Relaxed structures from a DFT study of interstitial H near the interface of pseudomorphic Si on Si0.75Ge0.25(001)

They can include metastable forms and reference structures, such as a clean host or a free molecule. Learned potentials proposed many of the starting structures, and made any amorphous part.

A periodic cell (Ge30HSi210, charge -1), relaxed in r2SCAN:
241
Lattice="12.287 0 0 0 12.287 0 0 0 32.6992" pbc="T T T"
Si 7.993 0.596 0.683
Si 11.674 1.865 0.684
Si 3.069 3.053 0.705
Si 6.746 4.319 0.686
Ge 10.444 5.519 0.708
Si 1.848 6.733 0.696
Si 5.525 7.989 0.7
Ge 9.213 9.209 0.706
Ge 0.646 10.391 0.677
Si 4.313 11.663 0.711
Si 2.433 4.886 2.046
Si 6.166 6.156 2.042
Ge 0.029 0.014 2.057
Si 3.697 1.218 2.063
Ge 7.384 2.457 2.067
Si 11.076 3.661 2.091
Si 9.845 7.368 2.108
Si 1.242 8.539 2.085
Si 4.906 9.816 2.07
Si 8.558 11.068 2.07
Si 1.886 0.605 3.438
Si 5.527 1.8 3.43
Si 9.256 3.049 3.448
Si 0.614 4.306 3.436
Ge 4.291 5.536 3.414
Si 7.989 6.763 3.414
Si 3.067 9.193 3.426
Si 6.739 10.433 3.432
Si 11.693 7.955 3.454
Ge 10.426 11.655 3.45
Si 9.845 1.232 4.828
Ge 1.23 2.448 4.835
Ge 4.92 3.646 4.839
Ge 8.615 4.912 4.819
Si 0.008 6.122 4.826
Si 3.645 7.371 4.81
Si 7.366 8.583 4.762
Si 11.082 9.789 4.791
Si 2.482 11.045 4.762
Si 6.151 12.274 4.796
Si 8.001 0.613 6.138
Si 4.297 11.675 6.122
Si 11.652 1.834 6.226
Si 3.069 3.073 6.243
Si 6.769 4.283 6.218
Si 10.48 5.506 6.212
Si 1.842 6.735 6.19
Ge 5.531 7.937 6.166
Ge 9.229 9.152 6.16
Ge 0.63 10.455 6.178
Si 3.66 1.173 7.502
Si 7.443 2.432 7.498
Si 1.22 8.573 7.536
Ge 4.929 9.858 7.546
Si 0.009 0.022 7.592
Si 11.061 3.675 7.589
Si 2.45 4.909 7.582
Si 6.143 6.091 7.582
Si 9.818 7.304 7.571
Ge 8.627 11.066 7.561
Si 5.65 1.532 8.652
Si 1.853 0.643 8.939
Si 9.216 3.046 8.944
Si 0.613 4.31 8.949
Si 4.276 5.565 8.931
Si 7.987 6.691 8.917
Ge 11.663 7.987 8.948
Ge 3.024 9.252 8.941
Si 6.788 10.404 8.934
Si 10.48 11.677 8.964
H 5.212 2.753 9.638
Si 9.829 1.216 10.302
Si 1.262 2.486 10.295
Si 8.563 4.878 10.289
Si 0.017 6.136 10.326
Ge 7.391 8.555 10.316
Si 11.054 9.85 10.346
Si 2.39 11.103 10.313
Ge 6.2 12.235 10.322
Ge 3.678 7.378 10.36
Si 4.793 4.009 10.591
Si 8.028 0.644 11.712
Ge 11.697 1.821 11.677
Ge 10.406 5.563 11.668
Si 1.814 6.746 11.729
Si 5.548 7.961 11.731
Si 9.222 9.247 11.708
Si 0.607 10.446 11.699
Ge 4.25 11.702 11.691
Si 3 3.114 11.765
Si 6.782 4.355 11.753
Si 1.242 8.613 13.049
Si 3.643 1.261 13.077
Si 7.382 2.476 13.052
Ge 11.048 3.7 13.104
Si 2.429 4.943 13.117
Si 6.156 6.162 13.117
Si 9.783 7.411 13.067
Ge 4.923 9.818 13.102
Si 8.605 11.079 13.07
Si 0.008 12.254 13.084
Si 1.84 0.587 14.433
Ge 5.522 1.86 14.445
Si 4.296 5.543 14.45
Ge 11.654 8.028 14.427
Si 10.445 11.673 14.429
Si 9.169 3.108 14.453
Si 0.62 4.317 14.469
Si 7.985 6.792 14.469
Si 3.045 9.199 14.462
Si 6.792 10.468 14.462
Ge 9.803 1.239 15.815
Ge 1.234 2.447 15.826
Si 4.911 3.729 15.832
Si 8.586 4.942 15.817
Si 3.686 7.375 15.817
Si 7.38 8.628 15.824
Si 11.041 9.872 15.827
Si 2.45 11.051 15.806
Si 6.138 12.275 15.828
Ge 12.283 6.147 15.855
Si 7.949 0.609 17.2
Si 11.659 1.85 17.209
Si 3.099 3.088 17.195
Si 6.755 4.323 17.176
Si 10.405 5.528 17.204
Si 1.873 6.774 17.205
Si 5.53 8.004 17.164
Si 9.212 9.233 17.182
Si 0.608 10.461 17.169
Si 4.288 11.669 17.165
Si 12.282 0.004 18.539
Si 3.692 1.229 18.526
Si 7.363 2.471 18.528
Si 11.046 3.693 18.548
Si 2.463 4.92 18.544
Si 6.14 6.161 18.525
Si 9.818 7.385 18.537
Si 1.227 8.618 18.53
Si 4.909 9.835 18.525
Si 8.591 11.063 18.544
Si 1.845 0.622 19.88
Si 5.528 1.847 19.883
Si 9.205 3.072 19.889
Si 0.612 4.308 19.886
Si 4.306 5.538 19.887
Si 7.978 6.771 19.886
Si 11.671 7.992 19.879
Si 3.069 9.226 19.883
Si 6.749 10.444 19.886
Si 10.439 11.675 19.889
Si 6.143 0.003 21.235
Si 9.826 1.23 21.237
Si 1.228 2.462 21.232
Si 4.915 3.691 21.234
Si 8.595 4.921 21.232
Si 12.285 6.15 21.233
Si 3.683 7.38 21.234
Si 7.363 8.605 21.241
Si 11.054 9.83 21.234
Si 2.457 11.067 21.235
Si 7.985 0.613 22.586
Si 11.671 1.846 22.582
Si 3.07 3.078 22.582
Si 6.757 4.302 22.585
Si 10.442 5.532 22.58
Si 1.841 6.764 22.583
Si 5.523 7.99 22.589
Si 9.211 9.216 22.585
Si 0.612 10.448 22.581
Si 4.3 11.679 22.585
Si 12.284 0.003 23.934
Si 3.684 1.234 23.933
Si 7.372 2.457 23.934
Si 11.057 3.689 23.934
Si 2.455 4.919 23.933
Si 6.141 6.144 23.934
Si 9.828 7.372 23.934
Si 1.226 8.606 23.934
Si 4.912 9.834 23.935
Si 8.599 11.058 23.937
Si 1.841 0.619 25.284
Si 5.528 1.843 25.283
Si 9.215 3.07 25.284
Si 0.613 4.304 25.284
Si 4.299 5.529 25.283
Si 7.987 6.755 25.284
Si 11.671 7.988 25.285
Si 3.069 9.22 25.284
Si 6.756 10.443 25.285
Si 10.443 11.674 25.286
Si 9.829 1.228 26.636
Si 1.228 2.46 26.634
Si 4.913 3.685 26.632
Si 8.598 4.91 26.634
Si 12.286 6.144 26.635
Si 3.685 7.373 26.63
Si 7.374 8.598 26.632
Si 11.058 9.83 26.634
Si 2.456 11.062 26.633
Si 6.141 12.286 26.634
Si 7.984 0.612 27.984
Si 11.674 1.844 27.985
Si 3.074 3.072 27.984
Si 6.755 4.294 27.984
Si 10.442 5.523 27.982
Si 1.845 6.759 27.981
Si 5.531 7.981 27.978
Si 9.216 9.214 27.985
Si 0.616 10.444 27.982
Si 4.299 11.673 27.986
Si 0.005 0 29.334
Si 3.687 1.23 29.338
Si 7.367 2.451 29.338
Si 11.057 3.683 29.341
Si 2.46 4.916 29.332
Si 6.137 6.137 29.331
Si 9.826 7.365 29.33
Si 1.234 8.602 29.333
Si 4.92 9.822 29.325
Si 8.601 11.058 29.337
Si 1.847 0.611 30.688
Si 5.527 1.839 30.697
Si 9.21 3.064 30.686
Si 0.621 4.298 30.682
Si 4.298 5.525 30.691
Si 7.979 6.753 30.677
Si 11.674 7.977 30.67
Si 3.086 9.204 30.68
Si 6.756 10.44 30.683
Si 10.449 11.676 30.68
Si 9.835 1.224 32.042
Si 1.233 2.456 32.037
Si 4.904 3.682 32.049
Si 8.576 4.906 32.022
Si 0.02 6.145 32.023
Si 3.686 7.365 32.049
Si 7.347 8.587 32.025
Si 11.06 9.819 32.001
Si 2.503 11.054 32.019
Si 6.145 12.277 32.044

A periodic cell (Ge30HSi210, net moment 1 μB), relaxed in r2SCAN:
241
Lattice="12.287 0 0 0 12.287 0 0 0 32.6992" pbc="T T T"
Si 7.999 0.607 0.683
Si 11.685 1.873 0.685
Si 3.076 3.063 0.708
Si 6.751 4.331 0.685
Ge 10.451 5.531 0.707
Si 1.857 6.749 0.707
Si 5.527 8.002 0.702
Ge 9.219 9.233 0.698
Ge 0.656 10.403 0.675
Si 4.32 11.674 0.71
Si 6.172 6.17 2.041
Ge 0.044 0.023 2.055
Si 3.705 1.229 2.067
Ge 7.39 2.47 2.065
Si 11.085 3.671 2.086
Si 2.441 4.897 2.051
Si 9.86 7.395 2.088
Si 1.254 8.564 2.095
Si 4.913 9.832 2.076
Si 8.565 11.084 2.073
Si 1.896 0.616 3.445
Si 5.533 1.818 3.435
Si 9.262 3.064 3.444
Si 0.619 4.316 3.439
Ge 4.3 5.548 3.421
Si 8.004 6.804 3.386
Si 3.08 9.223 3.447
Si 6.744 10.454 3.441
Ge 10.44 11.669 3.444
Si 11.699 7.973 3.451
Si 6.146 0.009 4.808
Si 9.855 1.248 4.824
Ge 1.237 2.457 4.838
Ge 4.928 3.654 4.848
Ge 8.649 4.962 4.779
Si 0.019 6.14 4.823
Si 3.655 7.388 4.813
Si 7.371 8.601 4.761
Si 11.084 9.803 4.795
Si 2.495 11.077 4.798
Si 8.021 0.606 6.12
Si 11.653 1.844 6.229
Si 6.808 4.351 6.161
Si 10.493 5.526 6.209
Si 1.849 6.749 6.188
Ge 5.539 7.955 6.169
Ge 9.227 9.168 6.163
Ge 0.628 10.463 6.187
Si 4.306 11.719 6.17
Si 3.07 3.083 6.251
Si 7.728 2.568 7.316
Si 1.219 8.577 7.539
Si 12.251 0.017 7.595
Si 3.6 1.206 7.572
Si 11.112 3.703 7.585
Si 2.472 4.93 7.579
Si 6.154 6.108 7.585
Si 9.82 7.32 7.57
Ge 4.915 9.867 7.558
Ge 8.605 11.071 7.574
H 6.433 2.21 8.255
Si 1.794 0.617 8.949
Si 4.311 5.496 8.934
Si 7.988 6.716 8.922
Si 6.756 10.446 8.945
Si 9.298 3.088 8.95
Si 0.652 4.318 8.953
Ge 11.663 7.988 8.951
Ge 3.025 9.223 8.953
Si 10.449 11.674 8.972
Si 5.186 1.763 9.183
Si 9.812 1.217 10.306
Si 1.25 2.475 10.306
Si 8.557 4.89 10.291
Si 0.022 6.132 10.326
Ge 7.375 8.582 10.317
Si 2.384 11.078 10.319
Si 4.844 3.714 10.394
Ge 3.686 7.331 10.35
Si 11.044 9.848 10.351
Ge 6.146 12.253 10.378
Si 8.014 0.639 11.722
Ge 11.681 1.814 11.681
Si 3.021 3.093 11.738
Si 6.744 4.288 11.688
Ge 10.408 5.557 11.666
Si 1.815 6.735 11.73
Si 5.54 7.942 11.726
Si 9.212 9.243 11.711
Si 0.598 10.433 11.705
Ge 4.225 11.655 11.734
Si 3.629 1.249 13.084
Si 7.375 2.473 13.057
Ge 11.041 3.692 13.103
Si 2.43 4.921 13.107
Si 6.139 6.114 13.08
Si 9.776 7.402 13.063
Si 1.238 8.6 13.053
Ge 4.904 9.776 13.131
Si 8.598 11.071 13.075
Si -0.001 12.246 13.087
Si 1.829 0.576 14.44
Ge 5.513 1.844 14.446
Si 4.288 5.526 14.445
Si 7.967 6.761 14.44
Ge 11.648 8.015 14.426
Si 10.437 11.662 14.432
Si 9.164 3.099 14.454
Si 0.621 4.302 14.458
Si 3.027 9.176 14.483
Si 6.782 10.45 14.466
Ge 9.798 1.23 15.815
Ge 1.226 2.439 15.828
Si 4.904 3.713 15.828
Si 8.578 4.933 15.814
Ge 12.281 6.132 15.848
Si 3.677 7.352 15.822
Si 7.371 8.6 15.808
Si 11.036 9.86 15.827
Si 2.442 11.04 15.811
Si 6.131 12.261 15.828
Si 7.943 0.599 17.198
Si 11.652 1.843 17.212
Si 3.092 3.079 17.195
Si 6.747 4.313 17.174
Si 10.402 5.518 17.198
Si 1.865 6.757 17.208
Si 5.524 7.99 17.16
Si 9.204 9.213 17.173
Si 0.6 10.45 17.173
Si 4.282 11.66 17.167
Si 3.686 1.222 18.528
Si 7.356 2.463 18.528
Si 11.039 3.686 18.547
Si 2.456 4.91 18.55
Si 6.135 6.152 18.527
Si 9.816 7.375 18.534
Si 1.224 8.608 18.53
Si 4.904 9.825 18.524
Si 8.585 11.049 18.535
Si 12.276 12.283 18.54
Si 1.839 0.616 19.88
Si 5.522 1.842 19.885
Si 9.198 3.067 19.888
Si 0.604 4.301 19.887
Si 4.3 5.532 19.889
Si 7.975 6.763 19.884
Si 11.667 7.985 19.878
Si 3.065 9.219 19.882
Si 6.744 10.438 19.884
Si 10.432 11.666 19.884
Si 6.14 -0.001 21.233
Si 9.82 1.224 21.235
Si 1.222 2.457 21.233
Si 4.911 3.687 21.236
Si 8.591 4.917 21.233
Si 12.282 6.146 21.234
Si 3.68 7.376 21.234
Si 7.362 8.601 21.239
Si 11.052 9.826 21.233
Si 2.455 11.062 21.233
Si 7.982 0.61 22.586
Si 11.666 1.842 22.582
Si 3.066 3.075 22.582
Si 6.754 4.3 22.586
Si 10.438 5.529 22.581
Si 1.839 6.761 22.584
Si 5.522 7.988 22.588
Si 9.21 9.214 22.585
Si 0.61 10.445 22.581
Si 4.297 11.676 22.584
Si 12.284 0.001 23.934
Si 3.684 1.232 23.933
Si 7.371 2.456 23.934
Si 11.056 3.687 23.932
Si 2.454 4.918 23.933
Si 6.141 6.144 23.935
Si 9.828 7.371 23.934
Si 1.226 8.604 23.934
Si 4.913 9.833 23.935
Si 8.6 11.057 23.938
Si 1.841 0.619 25.283
Si 5.528 1.844 25.283
Si 9.215 3.071 25.284
Si 0.613 4.304 25.283
Si 4.298 5.53 25.283
Si 7.987 6.756 25.284
Si 11.671 7.988 25.284
Si 3.07 9.22 25.283
Si 6.757 10.444 25.286
Si 10.444 11.674 25.287
Si 6.144 0.001 26.634
Si 9.832 1.232 26.639
Si 1.231 2.463 26.634
Si 4.917 3.687 26.632
Si 8.6 4.912 26.636
Si 0 6.146 26.636
Si 3.687 7.375 26.63
Si 7.377 8.6 26.633
Si 11.06 9.832 26.636
Si 2.459 11.064 26.633
Si 7.986 0.616 27.985
Si 11.678 1.85 27.987
Si 3.077 3.076 27.984
Si 6.757 4.298 27.986
Si 10.444 5.527 27.985
Si 1.847 6.763 27.981
Si 5.534 7.984 27.977
Si 9.218 9.218 27.986
Si 0.62 10.448 27.982
Si 4.302 11.676 27.985
Si 0.013 0.007 29.331
Si 3.693 1.235 29.337
Si 7.372 2.456 29.339
Si 11.063 3.691 29.343
Si 2.466 4.921 29.332
Si 6.141 6.142 29.333
Si 9.83 7.371 29.331
Si 1.238 8.607 29.332
Si 4.926 9.827 29.324
Si 8.606 11.063 29.337
Si 1.854 0.618 30.687
Si 5.532 1.846 30.698
Si 9.216 3.071 30.688
Si 0.629 4.308 30.685
Si 4.302 5.533 30.694
Si 7.982 6.761 30.679
Si 11.679 7.985 30.672
Si 3.092 9.211 30.679
Si 6.76 10.447 30.682
Si 10.456 11.687 30.676
Si 6.153 -0.001 32.044
Si 9.843 1.233 32.045
Si 1.242 2.464 32.037
Si 4.91 3.69 32.049
Si 8.583 4.915 32.024
Si 0.03 6.158 32.03
Si 7.351 8.597 32.027
Si 11.068 9.835 31.999
Si 2.512 11.063 32.018
Si 3.691 7.375 32.051

A periodic cell (Ge30HSi210, net moment 1 μB), relaxed in r2SCAN:
241
Lattice="12.287 0 0 0 12.287 0 0 0 32.6992" pbc="T T T"
Si 7.985 0.605 0.686
Si 11.666 1.87 0.694
Si 3.062 3.059 0.711
Si 6.738 4.325 0.691
Ge 10.436 5.525 0.714
Si 1.842 6.744 0.708
Si 5.516 7.997 0.705
Ge 9.201 9.217 0.713
Ge 0.631 10.403 0.688
Si 4.304 11.671 0.714
Si 6.157 6.163 2.047
Ge 0.01 0.022 2.076
Si 3.688 1.225 2.072
Ge 7.373 2.464 2.074
Si 11.063 3.666 2.097
Si 2.423 4.894 2.053
Si 9.833 7.374 2.109
Si 1.234 8.556 2.095
Si 4.898 9.827 2.076
Si 8.549 11.08 2.075
Si 1.875 0.614 3.449
Si 5.515 1.812 3.442
Si 0.602 4.313 3.442
Ge 4.282 5.546 3.421
Si 7.978 6.769 3.422
Si 3.061 9.216 3.442
Si 6.73 10.449 3.437
Si 9.24 3.058 3.46
Si 11.679 7.967 3.454
Ge 10.401 11.671 3.474
Si 6.142 0 4.808
Ge 1.214 2.456 4.842
Ge 4.91 3.659 4.848
Ge 8.599 4.919 4.834
Si 12.279 6.134 4.825
Si 3.641 7.388 4.811
Si 7.361 8.6 4.758
Si 11.069 9.797 4.802
Si 2.482 11.07 4.791
Si 9.811 1.25 4.858
Si 7.964 0.639 6.176
Si 11.633 1.843 6.235
Si 3.053 3.077 6.245
Si 6.755 4.286 6.237
Si 10.469 5.513 6.218
Si 1.827 6.75 6.178
Ge 5.531 7.961 6.158
Ge 9.214 9.159 6.169
Ge 0.62 10.463 6.185
Si 4.295 11.714 6.155
Si 1.212 8.578 7.537
Ge 4.924 9.874 7.55
Si 12.277 0.026 7.596
Si 3.67 1.22 7.561
Si 7.361 2.441 7.57
Si 11.042 3.68 7.598
Si 2.422 4.925 7.564
Si 6.118 6.117 7.576
Si 9.801 7.309 7.579
Ge 8.613 11.075 7.566
Si 1.839 0.634 8.932
Si 5.519 1.812 8.899
Si 9.192 3.055 8.949
Si 0.605 4.306 8.945
Si 4.256 5.539 8.906
Si 7.964 6.699 8.928
Ge 11.656 7.986 8.948
Ge 3.028 9.238 8.94
Si 6.772 10.44 8.943
Si 10.465 11.68 8.968
H 6.323 4.178 9.331
Si 5.029 3.719 10.226
Ge 6.175 0.007 10.319
Si 9.828 1.225 10.303
Si 1.278 2.484 10.289
Si 8.567 4.888 10.313
Si 0.031 6.136 10.322
Ge 3.683 7.355 10.35
Ge 7.386 8.579 10.313
Si 11.054 9.852 10.346
Si 2.399 11.093 10.309
Si 8.029 0.634 11.714
Ge 11.708 1.819 11.672
Si 3.095 3.092 11.674
Si 6.782 4.307 11.744
Ge 10.428 5.565 11.663
Si 1.826 6.742 11.723
Si 5.552 7.948 11.72
Si 9.224 9.245 11.707
Si 0.613 10.439 11.694
Ge 4.26 11.682 11.693
Si 1.251 8.608 13.046
Si 3.657 1.261 13.057
Si 7.401 2.464 13.069
Ge 11.068 3.697 13.093
Si 2.485 4.913 13.059
Si 6.152 6.136 13.1
Si 9.796 7.407 13.06
Ge 4.927 9.801 13.103
Si 8.612 11.074 13.071
Si 0.017 12.251 13.079
Si 1.853 0.586 14.421
Ge 5.53 1.845 14.443
Si 0.664 4.296 14.426
Si 4.303 5.534 14.445
Si 7.99 6.773 14.444
Ge 11.665 8.023 14.422
Si 10.455 11.665 14.425
Si 9.194 3.101 14.454
Si 3.05 9.192 14.462
Si 6.796 10.455 14.459
Ge 9.82 1.231 15.814
Ge 1.25 2.443 15.815
Si 4.922 3.717 15.823
Si 8.598 4.936 15.808
Ge 0.027 6.129 15.824
Si 3.692 7.367 15.811
Si 7.388 8.609 15.808
Si 11.053 9.866 15.824
Si 2.461 11.049 15.798
Si 6.145 12.264 15.826
Si 7.959 0.603 17.193
Si 11.675 1.847 17.205
Si 3.11 3.083 17.191
Si 6.765 4.316 17.169
Si 10.43 5.519 17.182
Si 1.882 6.766 17.199
Si 5.539 7.994 17.156
Si 9.221 9.221 17.171
Si 0.619 10.459 17.165
Si 4.296 11.663 17.164
Si 0.007 0 18.536
Si 3.7 1.225 18.524
Si 7.37 2.465 18.524
Si 11.056 3.689 18.54
Si 2.471 4.916 18.541
Si 6.149 6.155 18.522
Si 9.836 7.376 18.523
Si 1.237 8.614 18.523
Si 4.916 9.827 18.521
Si 8.599 11.054 18.534
Si 1.853 0.619 19.878
Si 5.535 1.844 19.882
Si 9.212 3.07 19.883
Si 0.619 4.306 19.882
Si 4.313 5.535 19.885
Si 7.991 6.764 19.876
Si 11.68 7.99 19.873
Si 3.077 9.221 19.879
Si 6.756 10.441 19.881
Si 10.446 11.671 19.88
Si 6.149 0 21.231
Si 9.83 1.227 21.232
Si 1.232 2.46 21.23
Si 4.92 3.688 21.233
Si 8.601 4.918 21.228
Si 0.005 6.149 21.23
Si 3.689 7.377 21.232
Si 7.373 8.601 21.233
Si 11.061 9.829 21.23
Si 2.464 11.063 21.231
Si 7.99 0.612 22.584
Si 11.675 1.844 22.58
Si 3.074 3.076 22.581
Si 6.762 4.301 22.583
Si 10.446 5.531 22.578
Si 1.846 6.762 22.582
Si 5.531 7.988 22.584
Si 9.218 9.216 22.582
Si 0.617 10.447 22.579
Si 4.305 11.677 22.583
Si 0.001 0.002 23.932
Si 3.687 1.232 23.932
Si 7.375 2.456 23.933
Si 11.059 3.688 23.931
Si 2.458 4.918 23.933
Si 6.144 6.144 23.934
Si 9.831 7.372 23.933
Si 1.23 8.604 23.933
Si 4.917 9.832 23.933
Si 8.603 11.057 23.936
Si 1.843 0.618 25.283
Si 5.53 1.843 25.283
Si 9.217 3.071 25.284
Si 0.614 4.303 25.283
Si 4.301 5.53 25.283
Si 7.988 6.756 25.284
Si 11.673 7.988 25.284
Si 3.073 9.219 25.282
Si 6.759 10.444 25.285
Si 10.446 11.674 25.286
Si 6.141 0 26.635
Si 9.83 1.23 26.639
Si 1.228 2.461 26.636
Si 4.914 3.685 26.633
Si 8.598 4.911 26.636
Si 12.285 6.145 26.636
Si 3.685 7.374 26.631
Si 7.374 8.599 26.634
Si 11.058 9.83 26.637
Si 2.457 11.062 26.633
Si 7.982 0.614 27.986
Si 11.673 1.846 27.989
Si 3.072 3.073 27.986
Si 6.754 4.297 27.987
Si 10.44 5.526 27.986
Si 1.843 6.76 27.984
Si 5.529 7.983 27.98
Si 9.214 9.217 27.987
Si 0.616 10.445 27.985
Si 4.297 11.674 27.988
Si 0.003 0.001 29.336
Si 3.683 1.232 29.341
Si 7.364 2.454 29.341
Si 11.056 3.687 29.345
Si 2.457 4.918 29.335
Si 6.133 6.14 29.335
Si 9.822 7.368 29.333
Si 1.23 8.603 29.336
Si 4.915 9.825 29.329
Si 8.598 11.06 29.339
Si 1.842 0.615 30.692
Si 5.522 1.843 30.7
Si 9.207 3.068 30.69
Si 0.619 4.303 30.689
Si 4.293 5.53 30.696
Si 7.973 6.757 30.681
Si 11.669 7.981 30.675
Si 3.08 9.209 30.686
Si 6.75 10.445 30.686
Si 10.445 11.679 30.684
Si 9.829 1.229 32.047
Si 1.227 2.459 32.044
Si 8.57 4.91 32.028
Si 0.015 6.152 32.033
Si 7.339 8.593 32.03
Si 11.051 9.824 32.009
Si 2.492 11.06 32.028
Si 6.139 12.283 32.047
Si 4.898 3.687 32.053
Si 3.68 7.37 32.055
